Relaxed structures from a DFT study of interstitial H in amorphous In-Ga-Zn oxide (In:Ga:Zn = 1:1:4)

They can include metastable forms and reference structures, such as a clean host or a free molecule. Learned potentials proposed many of the starting structures, and made any amorphous part.

A periodic cell (Ga12HIn12O84Zn48, charge -1), relaxed in HSE06:
157
Lattice="12.4251 0 0 0 12.4251 0 0 0 12.4251" pbc="T T T"
Zn 3.859 4.322 0.112
Zn 5.969 9.367 0.305
O 4.05 0.489 0.436
Zn 5.677 1.581 0.365
Zn 10.699 3.361 0.485
O 9.799 10.206 0.487
O 2.27 10.791 0.638
Zn 7.474 3.994 0.845
Ga 10.557 8.574 0.836
Ga 1.219 12.363 0.842
O 5.521 3.53 0.854
O 1.893 3.557 0.882
O 11.193 5.2 1.006
O 3.015 5.971 1.115
O 4.311 8.522 1.058
O 11.787 12.205 1.095
In 0.918 5.465 1.17
Zn 7.574 6.977 1.223
O 12.316 8.673 1.272
O 9.02 0.359 1.473
O 9.485 7.355 1.674
Zn 8.485 10.838 1.733
O 6.884 9.882 1.882
O 10.718 2.54 2.152
Zn 3.355 9.983 2.151
Ga 10.684 0.754 2.265
O 1.597 0.881 2.307
O 6.125 1.272 2.343
Zn 4.276 0.592 2.446
Ga 1.998 2.668 2.476
O 8.061 4.497 2.622
In 4.075 7.013 2.579
Zn 10.765 6.122 2.692
O 6.261 6.857 2.709
Zn 5.475 3.153 2.821
O 0.383 6.463 2.998
Zn 7.736 0.599 3.103
O 3.677 2.402 3.149
O 2.665 8.566 3.256
Zn 6.601 8.718 3.324
Zn 9.391 3.384 3.364
In 0.536 8.579 3.377
O 3.727 11.455 3.38
O 1.013 3.744 3.536
O 8.856 11.353 3.572
O 0.63 10.665 3.655
O 11.097 0.537 4.032
Zn 7.135 5.472 4.009
O 10.943 8.956 4.018
Zn 1.837 12.101 3.969
O 8.204 1.953 4.377
O 9.859 6.185 4.37
O 3.396 6.254 4.377
O 5.755 4.079 4.514
Zn 1.567 5.391 4.453
In 11.22 10.975 4.612
O 5.276 9.012 4.721
Zn 0.063 2.612 4.782
O 8.045 8.669 4.842
O 10.659 3.356 4.857
Ga 9.79 7.902 4.972
Ga 8.184 10.557 5.032
Zn 4.809 11.008 4.95
O 1.655 1.216 5.142
Zn 3.291 2.352 5.127
Zn 9.879 1.545 5.247
In 3.254 8.402 5.32
Zn 6.605 2.443 5.393
O 6.657 11.477 5.462
Zn 10.867 5.105 5.638
O 4.94 1.443 5.664
O 1.17 8.516 5.753
O 2.792 4.088 5.911
In 4.58 5.202 5.942
O 6.962 6.052 5.96
O 0.309 5.699 6.057
O 3.207 10.501 6.13
O 9.635 10.643 6.162
In 6.403 8.035 6.322
O 12.352 11.586 6.401
O 4.462 7.256 6.6
O 10.378 7.819 6.741
Zn 1.267 10.23 6.678
O 0.148 2.806 6.832
Zn 12.399 7.481 6.826
In 0.942 0.915 7.12
O 10.169 1.18 7.058
O 7.332 2.994 7.154
Zn 7.895 4.919 7.263
O 9.825 4.935 7.342
Zn 6.947 11.447 7.337
Zn 4.684 0.988 7.413
In 1.416 4.497 7.465
Zn 10.714 11.823 7.458
O 7.193 9.482 7.582
Zn 9.189 9.121 7.721
Zn 10.94 3.278 7.793
O 2.805 0.576 8.044
Zn 8.595 1.806 7.987
Zn 3.542 11.076 8.011
O 4.725 4.798 8.052
Zn 4.108 7.173 8.495
O 5.401 11.62 8.522
H 2.157 3.156 8.581
Zn 6.038 3.532 8.589
O 3.945 9.219 8.636
O 7.94 0.083 8.695
O 2.423 6.125 8.748
In 10.408 6.395 8.721
O 1.061 10.293 8.705
O 12.172 4.735 8.791
O 12.139 7.645 8.868
O 10.239 10.504 8.858
O 12.401 0.528 9.039
O 5.143 1.904 9.07
O 8.88 7.72 9.167
O 9.817 2.619 9.302
O 5.869 7.537 9.275
Zn 3.214 2.056 9.371
O 7.389 4.718 9.409
Zn 11.822 9.478 9.411
In 5.882 9.603 9.484
Zn 3.582 4.822 9.692
Zn 6.196 0.453 9.845
Zn 2.497 9.441 9.8
Ga 8.96 11.467 9.805
Zn 1.144 6.863 10.006
Zn 11.176 1.544 10.137
Ga 1.017 11.848 10.078
O 2.8 11.377 10.291
Zn 8.819 3.881 10.414
O 7.861 10.158 10.403
O 10.259 5.278 10.55
Ga 11.98 4.589 10.595
In 6.545 6.206 10.663
Ga 8.638 8.516 10.816
O 3.13 3.297 10.873
O 9.964 0.067 11.019
O 12.303 10.574 11.13
O 4.531 5.805 11.209
O 2.068 8.219 11.186
O 5.109 10.364 11.348
O 11.948 2.915 11.366
O 6.857 0.838 11.518
O 0.772 5.628 11.461
O 10.26 7.981 11.519
O 1.185 0.658 11.584
Zn 1.496 2.573 11.684
O 7.17 8.014 11.881
Ga 3.729 11.451 11.859
Zn 3.543 7.284 12.094
Ga 10.95 11.37 12.138
Zn 8.581 1.148 12.197
O 8.879 3.045 12.19
O 7.853 5.596 12.234
Zn 9.828 6.113 12.265
Zn 1.039 9.359 12.366

A periodic cell (Ga12In12O84Zn48), relaxed in r2SCAN:
156
Lattice="12.4251 0 0 0 12.4251 0 0 0 12.4251" pbc="T T T"
Zn 5.952 9.394 0.288
O 4.078 0.598 0.422
Zn 5.769 1.598 0.376
Zn 3.939 4.441 0.35
Zn 10.696 3.361 0.497
O 9.753 10.197 0.462
O 2.293 10.826 0.584
O 2.128 3.535 0.698
Ga 10.563 8.584 0.835
O 5.573 3.543 0.886
Zn 7.527 3.995 0.883
Ga 1.176 12.353 0.858
O 11.197 5.198 1.037
O 4.323 8.504 1.047
In 0.923 5.424 1.227
O 3.004 6.02 1.199
Zn 7.587 6.989 1.241
O 11.771 12.111 1.17
O 12.328 8.701 1.261
O 9.037 0.383 1.481
O 9.496 7.363 1.689
Zn 8.465 10.872 1.716
O 6.826 9.979 1.88
Zn 3.369 9.982 2.112
O 10.79 2.538 2.163
Ga 10.704 0.748 2.289
O 1.601 0.925 2.275
Zn 4.34 0.607 2.435
O 6.188 1.289 2.356
Ga 2.107 2.685 2.353
O 8.123 4.504 2.646
In 4.121 7.058 2.644
Zn 10.739 6.121 2.717
O 6.308 6.861 2.742
Zn 5.557 3.157 2.865
O 0.347 6.499 3.026
Zn 7.791 0.615 3.133
O 3.734 2.423 3.137
O 1.088 3.843 3.33
O 2.676 8.591 3.26
Zn 6.641 8.75 3.286
O 3.731 11.475 3.324
Zn 9.471 3.402 3.361
In 0.542 8.612 3.37
O 0.637 10.701 3.626
O 8.916 11.351 3.566
Zn 1.848 12.127 3.936
O 10.952 8.956 4.043
O 11.138 0.564 4.058
Zn 7.234 5.491 4.053
O 8.276 1.982 4.399
Zn 1.529 5.47 4.403
O 3.378 6.245 4.42
O 9.811 6.172 4.393
O 5.813 4.108 4.527
In 11.225 10.987 4.618
Zn 0.151 2.66 4.656
O 5.277 8.991 4.67
O 10.777 3.38 4.832
O 8.053 8.684 4.825
Zn 4.834 10.999 4.869
Ga 9.79 7.901 4.986
Ga 8.207 10.573 5.026
O 1.621 1.289 5.055
Zn 3.306 2.351 5.103
Zn 9.956 1.586 5.269
In 3.252 8.404 5.344
Zn 6.668 2.47 5.392
O 6.659 11.481 5.424
O 4.989 1.477 5.608
Zn 10.865 5.117 5.662
O 1.172 8.554 5.792
O 2.83 4.031 6.014
In 4.61 5.195 5.968
O 0.307 5.746 6.021
O 6.994 6.048 5.995
O 3.203 10.52 6.018
O 9.627 10.67 6.197
In 6.421 8.048 6.283
O 12.363 11.572 6.419
O 4.485 7.261 6.631
Zn 1.302 10.255 6.731
Zn 12.38 7.524 6.827
O 10.364 7.822 6.766
O 0.246 2.879 6.878
In 0.925 0.934 7.061
O 10.26 1.23 7.079
O 7.316 2.979 7.2
Zn 7.897 4.911 7.313
Zn 6.952 11.478 7.304
Zn 4.713 1.238 7.387
O 9.839 4.916 7.361
In 1.414 4.591 7.46
Zn 10.727 11.842 7.491
O 7.181 9.486 7.586
Zn 9.179 9.142 7.739
O 2.862 0.57 7.807
Zn 10.998 3.28 7.83
Zn 3.668 11.131 7.817
Zn 8.638 1.822 7.983
O 4.758 4.803 8.091
Zn 4.089 7.151 8.517
O 3.949 9.291 8.543
O 5.45 11.624 8.532
O 7.99 0.084 8.665
Zn 6.034 3.511 8.67
In 10.394 6.422 8.733
O 12.212 4.752 8.81
O 2.422 6.095 8.751
O 1.11 10.344 8.791
O 12.161 7.659 8.875
O 10.265 10.498 8.874
O 12.41 0.559 9.014
O 5.114 1.879 9.153
O 8.834 7.732 9.178
O 9.832 2.629 9.32
O 7.393 4.721 9.434
Zn 11.842 9.473 9.444
O 5.722 7.556 9.46
In 5.886 9.632 9.466
Zn 3.212 1.378 9.597
Zn 3.551 4.67 9.666
Zn 6.262 0.445 9.828
Zn 2.611 9.555 9.794
Ga 8.977 11.468 9.814
O 2.507 3.083 10.037
Zn 1.177 6.899 10.017
Ga 0.974 11.864 10.094
Zn 11.204 1.565 10.153
O 2.884 11.808 10.237
Zn 8.841 3.889 10.425
O 7.849 10.175 10.419
Ga 12.02 4.63 10.621
O 10.278 5.293 10.559
In 6.508 6.173 10.723
Ga 8.629 8.526 10.843
O 9.989 0.076 11.024
O 2.143 8.286 11.138
O 12.307 10.561 11.146
O 4.443 5.635 11.239
O 5.007 10.339 11.331
O 11.919 2.958 11.393
O 6.897 0.8 11.521
O 0.801 5.685 11.501
O 10.27 7.98 11.513
O 1.014 0.658 11.613
Zn 1.461 2.562 11.569
O 7.172 8.029 11.933
Ga 3.747 11.542 11.867
Zn 3.532 7.263 12.096
Zn 8.622 1.151 12.191
O 8.885 3.051 12.201
Ga 10.944 11.361 12.155
O 7.862 5.596 12.26
Zn 9.845 6.12 12.275
Zn 1.062 9.345 12.353

A periodic cell (Ga12HIn12O84Zn48, charge +1), relaxed in r2SCAN:
157
Lattice="12.4251 0 0 0 12.4251 0 0 0 12.4251" pbc="T T T"
Zn 5.927 9.375 0.246
Zn 5.765 1.56 0.331
Zn 3.929 4.428 0.319
O 4.079 0.556 0.419
O 9.729 10.181 0.429
Zn 10.673 3.342 0.497
O 2.271 10.803 0.588
O 2.082 3.569 0.756
Zn 7.49 3.965 0.832
Ga 10.555 8.574 0.778
O 5.538 3.496 0.874
Ga 1.14 12.325 0.863
O 11.196 5.188 0.986
In 0.918 5.48 1.111
O 3.001 6.04 1.131
O 4.31 8.502 1.052
Zn 7.586 6.981 1.228
O 12.338 8.668 1.159
O 11.737 12.092 1.179
O 8.997 0.362 1.47
O 9.496 7.359 1.659
Zn 8.439 10.843 1.693
O 6.801 9.933 1.853
Zn 3.343 9.947 2.111
O 10.73 2.516 2.165
Ga 10.656 0.72 2.293
O 1.604 0.913 2.259
O 6.162 1.218 2.329
Zn 4.318 0.54 2.406
Ga 2.091 2.683 2.388
O 8.019 4.387 2.64
In 4.114 7.014 2.608
Zn 10.726 6.09 2.664
O 6.289 6.805 2.726
Zn 5.591 3.078 2.858
O 0.342 6.493 2.935
Zn 7.758 0.562 3.137
O 3.735 2.355 3.153
In 0.521 8.617 3.241
O 2.655 8.533 3.261
Zn 6.643 8.697 3.258
Zn 9.388 3.338 3.377
O 3.704 11.425 3.352
O 1.091 3.764 3.456
O 8.919 11.307 3.537
O 0.63 10.68 3.565
Zn 1.804 12.117 3.9
Zn 7.176 5.396 4.034
O 10.992 8.932 4.046
O 11.117 0.548 4.064
Zn 1.447 5.495 4.297
O 9.821 6.151 4.345
O 3.35 6.151 4.4
O 8.165 1.884 4.475
Zn 0.054 2.589 4.649
O 5.793 3.953 4.576
In 11.261 10.967 4.642
O 5.238 8.884 4.651
O 10.681 3.346 4.833
O 8.048 8.652 4.795
Zn 4.849 10.86 4.824
Ga 9.798 7.876 4.947
Zn 3.264 2.183 5.048
Ga 8.214 10.547 5.005
O 1.565 1.209 5.074
Zn 9.881 1.534 5.279
In 3.24 8.263 5.315
O 6.646 11.446 5.374
Zn 6.56 2.297 5.546
Zn 10.867 5.098 5.62
In 4.638 5.135 5.927
O 1.299 8.636 5.927
O 0.321 5.795 5.954
O 6.959 5.981 5.954
O 4.828 1.439 6.064
O 2.943 3.826 6.19
O 9.631 10.649 6.18
In 6.441 7.99 6.263
O 3.418 10.613 6.282
O 12.401 11.536 6.433
O 4.502 7.16 6.629
O 10.374 7.821 6.729
O 0.188 2.936 6.801
Zn 12.388 7.592 6.78
Zn 1.473 10.36 6.833
In 0.809 0.982 7.093
O 10.322 1.189 7.066
O 7.359 2.956 7.243
Zn 4.113 12.263 7.182
Zn 7.921 4.863 7.255
O 9.851 4.949 7.327
Zn 6.927 11.491 7.264
In 1.378 4.62 7.391
Zn 4.058 2.607 7.537
O 7.168 9.47 7.527
Zn 10.748 11.796 7.501
H 3.801 9.746 7.586
Zn 9.18 9.148 7.706
Zn 10.98 3.321 7.819
O 2.745 1.053 7.885
Zn 8.692 1.776 7.961
O 4.743 4.458 8.053
O 3.932 9.197 8.418
Zn 4.061 7.13 8.514
O 5.428 11.579 8.514
O 7.993 0.064 8.617
O 2.463 6.037 8.717
In 10.395 6.456 8.702
O 12.225 4.763 8.776
O 12.173 7.68 8.833
O 1.126 10.401 8.823
Zn 6.226 3.43 8.857
O 10.251 10.475 8.878
O 12.338 0.56 9.03
O 8.809 7.739 9.138
O 5.095 1.958 9.277
O 9.834 2.649 9.293
O 7.439 4.798 9.423
O 5.682 7.572 9.436
Zn 11.871 9.494 9.421
In 5.904 9.655 9.395
Zn 6.229 0.473 9.73
Zn 3.565 4.659 9.72
Zn 3.282 1.353 9.781
Zn 2.745 9.802 9.762
Ga 8.959 11.469 9.8
Zn 1.223 6.962 9.939
Ga 0.941 11.901 10.103
Zn 11.169 1.585 10.178
O 2.577 3.092 10.207
O 2.867 11.84 10.271
Zn 8.868 3.909 10.413
O 7.822 10.175 10.395
O 10.291 5.311 10.517
Ga 12.034 4.656 10.586
In 6.519 6.216 10.72
Ga 8.625 8.537 10.805
O 9.963 0.078 11.015
O 2.226 8.36 11.003
O 12.289 10.574 11.141
O 4.471 5.657 11.228
O 4.897 10.228 11.26
O 11.907 2.996 11.386
O 0.815 5.748 11.425
O 6.872 0.732 11.469
O 10.257 7.968 11.465
O 0.972 0.666 11.633
Zn 1.424 2.565 11.63
O 7.171 8.023 11.907
Ga 3.738 11.5 11.887
Zn 3.539 7.307 12.042
Ga 10.919 11.363 12.145
Zn 8.572 1.13 12.178
O 8.868 3.031 12.168
Zn 9.834 6.112 12.235
Zn 1.077 9.327 12.243
O 7.86 5.587 12.258

A periodic cell (Ga12HIn12O84Zn48, charge +1), relaxed in HSE06:
157
Lattice="12.4251 0 0 0 12.4251 0 0 0 12.4251" pbc="T T T"
Zn 3.835 4.272 0.098
Zn 5.899 9.335 0.226
Zn 5.752 1.542 0.349
O 4.084 0.511 0.436
O 9.736 10.19 0.412
Zn 10.668 3.341 0.506
O 2.264 10.786 0.601
Ga 10.537 8.578 0.741
O 5.502 3.486 0.841
Zn 7.456 3.983 0.82
O 1.923 3.568 0.868
O 11.188 5.194 0.947
Ga 1.143 12.309 0.891
O 2.998 5.978 1.045
O 4.283 8.477 1.044
In 0.909 5.497 1.061
O 12.321 8.665 1.119
Zn 7.572 6.996 1.205
O 11.738 12.091 1.183
O 8.992 0.35 1.46
O 9.487 7.372 1.631
Zn 8.42 10.825 1.671
O 6.807 9.863 1.817
Zn 3.344 9.918 2.134
O 10.711 2.494 2.166
Ga 10.636 0.7 2.297
O 1.603 0.878 2.299
O 6.13 1.224 2.343
Zn 4.294 0.527 2.422
Ga 2.03 2.661 2.457
In 4.08 6.938 2.524
O 8.03 4.406 2.621
Zn 10.713 6.101 2.623
O 6.25 6.811 2.701
Zn 5.517 3.085 2.82
O 0.349 6.482 2.884
Zn 7.725 0.555 3.131
O 3.697 2.336 3.17
O 2.626 8.471 3.228
In 0.502 8.612 3.167
Zn 6.578 8.699 3.272
Zn 9.361 3.31 3.379
O 3.712 11.394 3.367
O 8.825 11.311 3.51
O 1.096 3.706 3.599
O 0.659 10.642 3.597
Zn 1.833 12.09 3.939
Zn 7.141 5.399 3.996
O 11.014 8.936 4.041
O 11.08 0.492 4.063
Zn 1.429 5.488 4.263
O 3.356 6.117 4.347
O 9.847 6.177 4.319
O 8.153 1.881 4.463
O 5.772 3.957 4.55
Zn 0.034 2.574 4.749
O 5.204 8.898 4.694
In 11.313 10.946 4.673
O 8.037 8.655 4.789
O 10.65 3.334 4.856
Ga 9.793 7.894 4.926
Zn 4.813 10.876 4.905
Ga 8.198 10.55 4.998
O 1.585 1.16 5.147
Zn 3.248 2.192 5.07
Zn 9.863 1.508 5.269
In 3.236 8.159 5.251
O 6.639 11.443 5.403
Zn 6.555 2.317 5.538
Zn 10.849 5.105 5.595
In 4.643 5.118 5.908
O 0.315 5.812 5.929
O 6.962 5.989 5.933
O 1.394 8.624 6.011
O 4.817 1.475 6.098
O 9.644 10.65 6.139
O 2.946 3.853 6.203
In 6.432 7.984 6.26
O 3.424 10.772 6.361
O -0.001 11.532 6.464
O 4.5 7.12 6.594
O 10.385 7.841 6.701
O 0.201 2.919 6.822
Zn 12.393 7.614 6.753
Zn 1.524 10.37 6.857
In 0.845 0.977 7.148
O 10.317 1.186 7.06
O 7.388 2.977 7.22
Zn 7.944 4.884 7.239
In 1.362 4.647 7.34
O 9.877 4.983 7.328
Zn 6.921 11.482 7.284
Zn 4.104 12.356 7.305
O 7.169 9.458 7.508
Zn 10.74 11.796 7.471
Zn 4.07 2.638 7.552
H 3.808 9.794 7.574
Zn 9.183 9.155 7.682
Zn 10.986 3.34 7.817
O 2.736 1.189 8.04
Zn 8.699 1.779 7.957
O 4.758 4.46 8.047
O 3.938 9.212 8.382
Zn 4.06 7.152 8.474
O 8.012 0.066 8.618
O 5.45 11.576 8.557
O 2.472 6.015 8.699
In 10.398 6.487 8.69
Zn 6.259 3.44 8.826
O 12.274 4.73 8.777
O 12.169 7.69 8.817
O 1.156 10.427 8.851
O 10.256 10.482 8.859
O 12.375 0.585 9.06
O 8.816 7.749 9.11
O 5.159 1.955 9.261
O 9.838 2.663 9.282
O 7.451 4.815 9.411
O 5.705 7.578 9.374
Zn 11.897 9.524 9.399
In 5.909 9.647 9.382
Zn 3.601 4.691 9.693
Zn 6.272 0.469 9.752
Zn 2.786 9.815 9.764
Ga 8.974 11.466 9.794
Zn 3.385 1.431 9.926
Zn 1.225 6.959 9.909
Ga 0.973 11.921 10.126
Zn 11.154 1.585 10.17
O 2.889 11.871 10.296
Zn 8.873 3.923 10.408
O 7.826 10.176 10.367
O 10.295 5.33 10.481
Ga 12.016 4.663 10.575
O 2.962 3.165 10.729
In 6.521 6.229 10.684
Ga 8.614 8.538 10.773
O 9.969 0.076 11.009
O 2.223 8.356 10.977
O 12.294 10.595 11.141
O 4.507 5.705 11.182
O 4.862 10.189 11.242
O 11.912 3.001 11.366
O 0.808 5.746 11.393
O 10.232 7.968 11.443
O 6.876 0.712 11.501
O 0.996 0.667 11.668
Zn 1.394 2.565 11.704
O 7.16 8.016 11.856
Ga 3.731 11.47 11.903
Zn 3.536 7.282 12.008
Ga 10.926 11.374 12.146
Zn 8.577 1.141 12.182
O 8.864 3.044 12.162
O 7.845 5.597 12.238
Zn 9.81 6.112 12.211
Zn 1.078 9.333 12.214

A periodic cell (Ga12HIn12O84Zn48, charge +1), relaxed in r2SCAN:
157
Lattice="12.4251 0 0 0 12.4251 0 0 0 12.4251" pbc="T T T"
Zn 3.981 4.409 0.285
Zn 5.902 9.375 0.318
Zn 5.771 1.586 0.355
O 4.082 0.575 0.457
Zn 10.686 3.33 0.54
O 9.655 10.182 0.476
O 2.221 3.471 0.556
O 2.251 10.816 0.6
Ga 10.491 8.585 0.847
Ga 1.11 12.329 0.795
O 5.589 3.508 0.888
Zn 7.526 3.981 0.91
O 11.175 5.17 1.066
O 4.261 8.483 1.091
O 3.031 5.958 1.204
O 12.268 8.785 1.238
O 11.734 12.011 1.219
In 0.934 5.329 1.264
Zn 7.587 6.969 1.259
O 8.997 0.379 1.521
O 9.478 7.373 1.765
Zn 8.397 10.872 1.757
O 6.752 9.986 1.924
Zn 3.34 9.95 2.129
O 1.481 0.944 2.211
O 10.875 2.495 2.215
Ga 2.19 2.647 2.194
Ga 10.666 0.699 2.279
Zn 4.436 0.535 2.431
O 6.228 1.269 2.37
O 8.172 4.518 2.647
In 4.122 7.026 2.638
Zn 10.725 6.08 2.736
O 6.307 6.844 2.75
Zn 5.555 3.116 2.866
O 0.365 6.479 3.028
O 3.733 2.346 3.092
O 1.11 3.855 3.083
Zn 7.803 0.602 3.213
In 0.508 8.584 3.219
Zn 6.679 8.712 3.314
O 3.701 11.464 3.313
Zn 9.47 3.39 3.389
O 2.628 8.601 3.368
O 8.959 11.299 3.609
Zn 1.854 12.231 3.806
O 11.156 0.565 4.046
Zn 7.243 5.474 4.05
O 0.748 10.617 3.99
Zn 0.008 2.481 4.133
O 11.059 8.937 4.16
Zn 1.551 5.363 4.419
O 9.865 6.15 4.436
O 3.4 6.285 4.43
O 8.282 1.991 4.452
O 5.817 4.108 4.49
O 5.344 8.963 4.733
In 11.133 11.003 4.688
O 10.836 3.363 4.801
O 8.092 8.671 4.839
Zn 4.883 10.992 4.831
O 1.494 1.339 4.977
Zn 3.199 2.351 5.022
Ga 9.816 7.876 5.016
Ga 8.197 10.559 5.089
Zn 9.974 1.609 5.323
Zn 6.632 2.45 5.437
In 3.396 8.342 5.386
O 6.671 11.543 5.393
O 4.887 1.632 5.703
Zn 10.936 5.071 5.687
O 2.643 4.116 5.797
In 4.561 5.105 5.913
Zn 1.422 10.567 5.918
O 0.321 5.84 6.031
O 7.054 6.005 5.988
O 3.336 10.524 5.99
O 9.622 10.694 6.248
In 6.485 7.974 6.345
O 12.357 11.606 6.443
O 1.491 8.591 6.525
O 4.553 7.124 6.695
O 10.353 7.849 6.808
Zn 12.306 7.519 6.921
In 0.859 1.01 7.062
O 10.291 1.217 7.106
O 0.236 2.936 7.108
O 7.35 2.966 7.224
Zn 7.96 4.857 7.263
Zn 6.833 11.527 7.297
O 9.882 4.924 7.382
H 1.796 8.86 7.415
Zn 4.372 2.017 7.451
In 1.398 4.62 7.474
O 7.178 9.509 7.555
Zn 10.791 11.852 7.616
O 2.825 0.69 7.776
Zn 9.164 9.168 7.777
Zn 3.64 11.27 7.804
O 4.534 4.144 7.854
Zn 8.659 1.781 7.993
Zn 10.994 3.323 7.958
Zn 3.995 7.288 8.549
O 3.883 9.3 8.494
O 5.419 11.546 8.607
O 7.953 0.074 8.661
Zn 6.136 3.463 8.774
O 2.482 6.064 8.759
In 10.375 6.433 8.797
O 12.216 4.91 8.878
O 12.14 7.678 8.946
O 1.14 10.357 8.927
O 10.233 10.485 8.929
O 12.303 0.504 9.013
O 8.788 7.724 9.201
O 5.104 1.907 9.298
O 9.793 2.624 9.365
O 5.702 7.541 9.424
Zn 11.867 9.51 9.442
O 7.37 4.75 9.451
In 5.858 9.623 9.452
Zn 3.573 4.596 9.618
Zn 3.221 1.333 9.662
Zn 6.224 0.432 9.811
Ga 8.918 11.463 9.83
O 2.439 3.06 9.93
Zn 2.669 9.621 9.875
Zn 1.172 6.858 10.022
Ga 0.936 11.849 10.084
Zn 11.169 1.543 10.194
O 2.884 11.879 10.28
O 7.796 10.161 10.437
Zn 8.809 3.885 10.473
O 10.238 5.275 10.599
Ga 11.995 4.654 10.673
In 6.501 6.206 10.746
Ga 8.591 8.528 10.864
O 9.937 0.061 11.056
O 2.149 8.254 11.137
O 4.442 5.598 11.176
O 12.247 10.55 11.2
O 4.886 10.227 11.341
O 11.891 2.966 11.408
O 6.871 0.704 11.536
Zn 1.426 2.55 11.468
O 0.912 0.657 11.581
O 0.792 5.688 11.56
O 10.21 7.945 11.552
Ga 3.739 11.53 11.896
O 7.13 8.018 11.963
Zn 3.481 7.213 12.107
Zn 8.576 1.123 12.205
O 8.879 3.018 12.247
Ga 10.876 11.323 12.173
O 7.846 5.581 12.276
Zn 9.826 6.093 12.315
Zn 1.027 9.33 12.284

A periodic cell (Ga12HIn12O84Zn48, charge +1), relaxed in HSE06:
157
Lattice="12.4251 0 0 0 12.4251 0 0 0 12.4251" pbc="T T T"
Zn 3.981 4.41 0.287
Zn 5.899 9.359 0.315
Zn 5.764 1.577 0.365
O 4.082 0.558 0.454
O 9.671 10.191 0.482
Zn 10.691 3.33 0.553
O 2.211 3.483 0.571
O 2.245 10.818 0.606
Ga 10.491 8.592 0.833
Ga 1.108 12.331 0.793
O 5.588 3.508 0.891
Zn 7.528 3.985 0.911
O 11.192 5.168 1.061
O 4.25 8.484 1.102
O 3.033 5.961 1.21
Zn 7.587 6.968 1.25
O 12.263 8.793 1.238
O 11.732 12.032 1.21
In 0.941 5.334 1.258
O 8.992 0.383 1.516
O 9.486 7.37 1.74
Zn 8.4 10.869 1.752
O 6.762 9.97 1.909
Zn 3.332 9.954 2.145
O 1.486 0.947 2.203
O 10.867 2.486 2.228
Ga 2.175 2.654 2.198
Ga 10.651 0.693 2.28
Zn 4.417 0.545 2.428
O 6.212 1.27 2.377
In 4.112 7.032 2.636
O 8.155 4.508 2.659
Zn 10.751 6.108 2.721
O 6.291 6.853 2.735
Zn 5.541 3.117 2.869
O 0.383 6.499 3.006
O 3.717 2.355 3.087
O 1.103 3.863 3.084
Zn 7.794 0.611 3.209
In 0.506 8.597 3.207
Zn 6.677 8.714 3.31
O 3.7 11.471 3.323
Zn 9.452 3.378 3.401
O 2.616 8.603 3.379
O 8.932 11.316 3.599
Zn 1.843 12.243 3.806
O 11.141 0.547 4.041
Zn 7.212 5.482 4.039
O 0.751 10.617 4.002
Zn 12.417 2.492 4.12
O 11.066 8.956 4.148
Zn 1.55 5.378 4.413
O 9.899 6.177 4.421
O 3.404 6.296 4.424
O 8.273 1.988 4.459
O 5.793 4.123 4.498
O 5.343 8.953 4.729
In 11.146 11.005 4.697
O 10.828 3.363 4.814
O 8.101 8.684 4.826
Zn 4.88 10.984 4.837
O 1.481 1.35 4.981
Zn 3.185 2.366 5.014
Ga 9.824 7.894 5.006
Ga 8.202 10.567 5.079
Zn 9.972 1.603 5.319
In 3.404 8.339 5.381
O 6.668 11.517 5.417
Zn 6.627 2.472 5.45
O 4.875 1.661 5.7
Zn 10.923 5.085 5.681
O 2.635 4.133 5.804
In 4.539 5.105 5.913
Zn 1.42 10.545 5.924
O 0.318 5.843 6.029
O 7.089 6.026 5.979
O 3.339 10.507 5.998
O 9.632 10.705 6.225
In 6.492 7.973 6.319
O 12.372 11.617 6.443
O 1.509 8.575 6.526
O 4.567 7.119 6.677
O 10.362 7.864 6.79
Zn 12.307 7.523 6.924
In 0.866 1.012 7.068
O 10.286 1.221 7.105
O 0.259 2.931 7.156
O 7.37 2.979 7.226
Zn 7.973 4.872 7.263
Zn 6.847 11.485 7.318
Zn 4.362 2.017 7.449
O 9.896 4.942 7.393
H 1.823 8.84 7.408
In 1.381 4.637 7.464
O 7.18 9.472 7.555
Zn 10.795 11.856 7.604
O 2.822 0.683 7.778
O 4.538 4.152 7.848
Zn 9.167 9.151 7.776
Zn 3.649 11.259 7.807
Zn 8.664 1.776 8.005
Zn 10.995 3.327 7.957
Zn 4.01 7.278 8.532
O 3.876 9.284 8.506
O 5.426 11.516 8.62
O 7.959 0.064 8.665
O 2.484 6.052 8.746
Zn 6.139 3.464 8.754
In 10.392 6.428 8.813
O 12.228 4.922 8.893
O 12.136 7.678 8.946
O 1.134 10.358 8.935
O 10.229 10.486 8.916
O 12.309 0.504 9.016
O 8.808 7.706 9.196
O 5.117 1.896 9.276
O 9.8 2.629 9.367
O 5.695 7.536 9.45
Zn 11.864 9.515 9.443
O 7.359 4.744 9.471
In 5.845 9.605 9.461
Zn 3.564 4.588 9.614
Zn 3.24 1.319 9.663
Zn 6.232 0.427 9.804
Ga 8.919 11.448 9.83
Zn 2.659 9.617 9.877
O 2.474 3.04 9.969
Zn 1.173 6.843 10.015
Ga 0.935 11.85 10.084
Zn 11.169 1.54 10.195
O 2.88 11.866 10.289
O 7.798 10.143 10.42
Zn 8.817 3.891 10.48
O 10.247 5.278 10.605
Ga 11.995 4.651 10.683
In 6.49 6.191 10.751
Ga 8.581 8.509 10.849
O 9.932 0.05 11.051
O 2.14 8.249 11.138
O 4.442 5.595 11.179
O 12.245 10.556 11.203
O 4.882 10.222 11.345
O 11.893 2.965 11.41
O 6.868 0.72 11.532
Zn 1.427 2.552 11.481
O 10.2 7.953 11.548
O 0.923 0.653 11.582
O 0.793 5.682 11.563
O 7.126 8.005 11.948
Ga 3.732 11.518 11.9
Zn 3.475 7.213 12.111
Zn 8.575 1.125 12.197
Ga 10.878 11.331 12.174
O 8.886 3.019 12.254
O 7.843 5.581 12.272
Zn 9.828 6.098 12.319
Zn 1.023 9.336 12.282
